Relaxed structures: R-3m PtCoO2(01-12) on Pm-3m Ti3InN(100)

2 cells of PtCoO2(01-12) on 2 of Ti3InN(100), with [01-1-1] along [011]; the film is strained by +5.0% and −4.0% in the plane and +0.5% along its normal. The learned potential PET-MAD placed the film on the substrate, for up to three pairs of terminations. DFT then relaxed up to 6 Å on each side of the interface, with the rest of the substrate held and the rest of the film rigid, and the same atoms of each slab alone.

The interface (10 Co, 6 In, 6 N, 20 O, 10 Pt and 18 Ti atoms), relaxed in r2SCAN+rVV10:
70
Lattice="4.1785 4.1785 0 -4.1785 4.1785 0 0 0 36" pbc="T T F"
In -0.001 4.176 6.539
In -0.001 8.355 6.539
Ti -2.09 2.089 6.728
Ti 2.088 2.089 6.728
Ti -0.004 2.088 8.657
Ti -2.088 4.18 8.66
Ti 2.091 4.18 8.66
Ti -0.004 6.267 8.657
N 2.086 2.091 8.78
N 2.086 6.269 8.78
In 0.001 0.003 10.806
Ti -2.086 2.092 10.817
Ti 2.092 2.092 10.817
In 0.001 4.181 10.806
N -2.084 2.099 12.865
Ti 0.007 2.094 12.929
N 2.094 2.099 12.87
Ti -2.081 4.19 12.929
Ti 2.088 4.185 12.906
Ti 0.002 6.277 12.905
Ti 2.098 2.104 14.947
Ti 2.084 6.27 14.933
In -0.003 0.004 15.09
In 0.008 4.193 15.085
N -2.05 2.137 16.848
N 2.044 2.054 16.877
Ti 0.026 2.105 17.409
Ti -2.072 4.217 17.41
Ti 2.069 4.171 17.361
Ti -0.015 6.271 17.364
O 3.122 3.135 18.855
O 1.012 5.204 18.875
Pt 0.294 0.305 19.464
Co 1.276 3.398 19.487
Co -0.793 5.468 19.487
Pt -1.805 2.387 19.598
O 1.622 1.634 20.084
O -0.467 3.725 20.134
O 1.722 3.814 21.409
O -0.378 5.913 21.41
Co 2.002 2.015 21.927
Co -0.08 4.112 21.937
Pt 3.048 5.136 21.972
Pt 0.944 7.239 21.973
O 0.204 2.307 22.485
O -1.885 4.396 22.485
O 2.376 2.389 23.737
O 0.288 4.48 23.746
Co 0.577 2.68 24.288
Pt 3.711 3.723 24.288
Co -1.512 4.769 24.288
Pt 1.621 5.812 24.288
O 0.869 0.882 24.824
O -1.22 2.972 24.824
O 0.961 3.064 26.082
O -1.128 5.153 26.082
Co 1.257 1.271 26.636
Co -0.832 3.361 26.636
Pt 2.301 4.403 26.594
Pt 0.212 6.492 26.594
O -0.542 1.561 27.158
O -2.631 3.65 27.158
O 1.63 1.644 28.45
O -0.459 3.734 28.45
Pt 2.993 3.009 28.886
Pt 0.904 5.098 28.886
Co -0.216 1.887 28.951
Co -2.305 3.976 28.951
O 0.116 0.131 29.492
O -1.973 2.22 29.492

The strained slab of R-3m PtCoO2(01-12) alone (10 Co, 20 O and 10 Pt atoms), relaxed in r2SCAN+rVV10:
40
Lattice="4.1785 4.1785 0 -4.1785 4.1785 0 0 0 24" pbc="T T F"
O 3.17 3.189 6.759
O 1.08 5.278 6.759
Co 1.416 3.524 7.308
Co -0.673 5.614 7.308
Pt 0.294 0.314 7.374
Pt -1.795 2.403 7.374
O 1.659 1.678 7.826
O -0.431 3.767 7.826
O 1.728 3.836 9.114
O -0.361 5.925 9.114
Co 2.016 2.035 9.636
Co -0.074 4.124 9.636
Pt 3.057 5.165 9.679
Pt 0.968 7.255 9.679
O 0.216 2.324 10.199
O -1.874 4.413 10.199
O 2.391 2.411 11.457
O 0.302 4.5 11.457
Co 0.593 2.702 12.001
Pt 3.727 3.745 12.001
Co -1.496 4.791 12.001
Pt 1.637 5.834 12.001
O 0.885 0.904 12.536
O -1.204 2.994 12.536
O 0.977 3.086 13.794
O -1.112 5.175 13.794
Co 1.273 1.293 14.348
Co -0.816 3.382 14.348
Pt 2.317 4.425 14.307
Pt 0.228 6.514 14.307
O -0.526 1.583 14.871
O -2.615 3.672 14.871
O 1.646 1.666 16.162
O -0.443 3.756 16.162
Pt 3.009 3.031 16.598
Pt 0.92 5.12 16.598
Co -0.2 1.909 16.663
Co -2.289 3.998 16.663
O 0.132 0.152 17.205
O -1.957 2.242 17.205

The interface (10 Co, 6 In, 6 N, 20 O, 10 Pt and 18 Ti atoms), relaxed in r2SCAN+rVV10:
70
Lattice="4.1785 4.1785 0 -4.1785 4.1785 0 0 0 35.84" pbc="T T F"
N -2.089 6.265 6.575
N 2.089 6.265 6.575
Ti -0.004 2.089 6.828
Ti -2.093 4.175 6.829
Ti 2.086 4.175 6.829
Ti -0.004 6.267 6.828
Ti 2.086 2.091 8.803
In -0.003 4.18 8.817
In 4.176 4.18 8.817
Ti 2.086 6.269 8.803
Ti -0.008 2.086 10.883
N 2.084 2.092 10.909
Ti -2.09 4.182 10.884
Ti 2.089 4.182 10.884
Ti -0.008 6.265 10.883
N 2.084 6.27 10.909
Ti 2.087 2.087 12.987
In -0.002 4.177 12.999
In 4.176 4.176 12.971
Ti 2.089 6.267 12.986
Ti -0.011 2.052 15.069
N 2.08 2.081 15.117
Ti -2.126 4.168 15.068
Ti 2.125 4.175 15.074
Ti -0.004 6.304 15.073
N 2.08 6.259 15.117
In -0.018 4.161 16.918
In 0.044 0.043 17.232
Ti -2.06 2.118 17.271
Ti 2.124 2.125 17.258
O 1.031 3.004 18.771
O -1.175 5.21 18.771
Co -0.846 3.333 19.281
Co 1.234 1.234 19.4
Pt 2.315 4.418 19.417
Pt 0.238 6.494 19.417
O -0.544 1.601 19.974
O -2.578 3.635 19.974
O 1.669 1.669 21.255
O -0.413 3.765 21.259
Co -0.135 1.972 21.781
Pt 2.998 2.998 21.82
Co -2.207 4.044 21.781
Pt 0.907 5.087 21.817
O 0.16 0.16 22.333
O -1.926 2.253 22.336
O 0.248 2.337 23.59
O -1.843 4.427 23.59
Co 0.537 0.538 24.136
Co -1.552 2.628 24.136
Pt 1.582 3.671 24.136
Pt -0.508 5.76 24.136
O 2.919 5.009 24.672
O 0.83 7.098 24.672
O 0.922 0.922 25.929
O -1.167 3.011 25.929
Pt 2.261 2.261 26.442
Pt 0.172 4.35 26.442
Co -0.872 1.219 26.483
Co -2.961 3.308 26.483
O 3.597 3.598 27.006
O 1.508 5.687 27.006
O -0.499 1.592 28.297
O -2.588 3.681 28.297
Pt 0.864 2.957 28.733
Pt -1.225 5.046 28.733
Co 3.923 3.924 28.798
Co 1.834 6.013 28.798
O 2.166 4.257 29.34
O 0.076 6.346 29.34
